Relaxed surfaces of CoRe3 (R-3m)

Miller indices refer to the conventional cell with roughly a = 5.4 Å, c = 19.5 Å. A slab's termination, or an adsorbate's site, needn't be the most stable one. Unless it was free, the lattice is the bulk crystal's, which may come from another functional.

A (0001) slab (6 Co and 18 Re atoms, net moment 6 μB), relaxed in r2SCAN with the first 8 atoms held:
24
Lattice="5.3683 0 0 -2.6842 4.6491 0 0 0 25.3794" pbc="T T F"
Co 0 0 11.607
Re -1.337 2.328 11.585
Re 1.337 2.328 11.585
Re 0 4.643 11.585
Re 1.342 0.775 13.772
Re 4.026 0.775 13.772
Co 0 3.099 13.772
Re 2.684 3.099 13.772
Co 0 0 7.2
Re 2.684 0.012 7.326
Re 1.352 2.319 7.326
Re 4.016 2.319 7.326
Re 1.333 0.77 9.38
Re 4.035 0.77 9.38
Co 0 3.099 9.394
Re 2.684 3.11 9.38
Co 2.684 1.55 15.973
Re 0 1.558 16.016
Re -1.334 3.87 16.016
Re 1.334 3.87 16.016
Re 1.334 0.77 18.058
Re 4.035 0.77 18.058
Co 0 3.099 18.111
Re 2.684 3.109 18.058

A (01-12) slab (9 Co and 27 Re atoms, net moment 7.1 μB), relaxed in r2SCAN with the first 12 atoms held:
36
Lattice="5.3683 0 0 0 7.2121 0 0 0 25.4925" pbc="T T F"
Re 1.347 2.908 11.458
Re 4.021 2.908 11.458
Re 0 5.214 11.701
Co 2.684 5.214 11.701
Re 1.347 0.309 11.944
Re 4.021 0.309 11.944
Re 0 1.905 13.565
Co 2.684 1.927 13.569
Re 1.342 4.215 13.8
Re 4.026 4.215 13.8
Co 0 6.503 14.031
Re 2.684 6.526 14.035
Re 1.333 4.914 7.347
Re 4.036 4.914 7.347
Co 0 7.175 7.484
Re 2.684 0.05 7.573
Re 1.294 2.323 7.76
Re 4.075 2.323 7.76
Re 2.684 3.876 9.345
Co 0 3.954 9.394
Re 1.353 6.213 9.564
Re 4.015 6.213 9.564
Re 0 1.347 9.799
Co 2.684 1.299 9.816
Re 1.34 0.909 15.672
Re 4.029 0.909 15.672
Co 0 3.235 15.921
Re 2.684 3.19 15.934
Re 1.333 5.511 16.151
Re 4.036 5.511 16.151
Co 0 7.106 17.77
Re 2.684 7.146 17.751
Re 1.354 2.228 17.925
Re 4.014 2.228 17.925
Re 0 4.476 18.101
Co 2.684 4.553 18.199

A (02-21) slab (15 Co and 45 Re atoms, net moment 13.2 μB), relaxed in r2SCAN:
60
Lattice="5.3683 0 0 -2.6842 13.1163 0 0 0 24.7874" pbc="T T F"
Re 0 1.941 7.372
Co 2.684 1.928 7.382
Re -1.345 8.536 7.363
Re 1.344 8.536 7.363
Co 2.684 6.284 7.826
Re 0 6.341 7.887
Re -1.359 12.831 7.874
Re 1.358 12.831 7.874
Re 1.346 4.032 8.268
Re 4.022 4.033 8.268
Re 0 10.553 8.282
Co 2.684 10.596 8.257
Re 2.684 8.275 9.521
Re 1.338 1.69 9.577
Re 4.03 1.69 9.577
Co 0 8.225 9.566
Re 1.341 5.995 10.096
Re 4.027 5.995 10.096
Co 0 12.58 10.115
Re 2.684 12.572 10.085
Re 0 3.748 10.577
Co 2.684 3.763 10.574
Re -1.321 10.305 10.564
Re 1.321 10.305 10.564
Co 0 1.422 11.892
Re 2.684 1.441 11.905
Re -1.328 7.999 11.899
Re 1.328 7.999 11.899
Co 0 5.734 12.394
Re 2.684 5.734 12.394
Re -1.342 12.292 12.394
Re 1.342 12.292 12.394
Re 1.328 3.47 12.889
Re 4.04 3.47 12.889
Co 0 10.047 12.896
Re 2.684 10.027 12.882
Re 1.321 1.163 14.224
Re 4.047 1.163 14.223
Re 0 7.721 14.211
Co 2.684 7.705 14.213
Re 1.341 5.473 14.692
Re 4.027 5.473 14.691
Re 0 12.013 14.702
Co 2.684 12.005 14.673
Co 0 3.243 15.221
Re -1.338 9.779 15.211
Re 1.338 9.778 15.211
Re 2.684 3.193 15.267
Re 0 0.916 16.505
Co 2.684 0.872 16.53
Re -1.346 7.437 16.519
Re 1.346 7.436 16.519
Re 0 5.128 16.901
Re -1.325 11.754 16.914
Re 1.326 11.753 16.914
Co 2.684 5.185 16.962
Re 1.345 2.932 17.425
Re 4.024 2.932 17.424
Re 0 9.528 17.415
Co 2.684 9.54 17.406

A (10-11) slab (18 Co and 54 Re atoms, net moment 11.9 μB), relaxed in r2SCAN:
72
Lattice="5.3683 0 0 0 13.3881 0 0 0 28.0884" pbc="T T F"
Co 0 0.063 7.378
Re 2.684 0.074 7.462
Re 0 2.529 8.311
Re 2.684 9.216 8.335
Co 2.684 2.464 8.418
Co 0 9.187 8.354
Re 1.333 11.47 8.505
Re 4.035 11.47 8.505
Re 1.367 4.682 8.58
Re 4.002 4.682 8.58
Re 1.353 7.231 9.487
Re 4.016 7.231 9.487
Re 1.347 0.528 9.563
Re 4.021 0.528 9.563
Re 1.333 3.051 10.535
Re 4.035 3.051 10.535
Re 1.347 9.685 10.505
Re 4.021 9.685 10.505
Re 0 5.283 10.767
Co 2.684 5.283 10.799
Co 0 11.97 10.773
Re 2.684 11.958 10.767
Re 2.684 7.751 11.72
Re 0 1.081 11.848
Co 2.684 1.081 11.794
Co 0 7.779 11.756
Co 0 3.536 12.801
Re 2.684 3.559 12.805
Co 2.684 10.23 12.764
Re 0 10.262 12.794
Re 1.332 5.811 13.034
Re 4.036 5.811 13.034
Re 1.349 12.519 13.047
Re 4.019 12.519 13.047
Re 1.346 8.315 14.016
Re 4.022 8.315 14.016
Re 1.346 1.608 14.072
Re 4.022 1.608 14.072
Re 1.349 10.792 15.041
Re 4.019 10.792 15.041
Re 1.332 4.112 15.054
Re 4.036 4.112 15.054
Co 0 6.386 15.287
Re 2.684 6.364 15.284
Re 0 13.049 15.295
Co 2.684 13.081 15.324
Re 0 8.842 16.24
Co 0 2.144 16.332
Co 2.684 8.842 16.295
Re 2.684 2.172 16.368
Re 0 4.64 17.322
Co 2.684 4.64 17.29
Co 0 11.341 17.315
Re 2.684 11.353 17.321
Re 1.347 0.238 17.583
Re 4.021 0.238 17.583
Re 1.333 6.872 17.554
Re 4.035 6.872 17.554
Re 1.347 9.395 18.526
Re 4.021 9.395 18.526
Re 1.353 2.692 18.602
Re 4.016 2.692 18.602
Re 1.367 5.241 19.509
Re 4.002 5.241 19.509
Re 1.333 11.841 19.584
Re 4.035 11.841 19.584
Co 0 0.736 19.734
Co 2.684 7.459 19.671
Re 2.684 0.706 19.753
Re 0 7.394 19.777
Re 2.684 9.848 20.626
Co 0 9.86 20.71
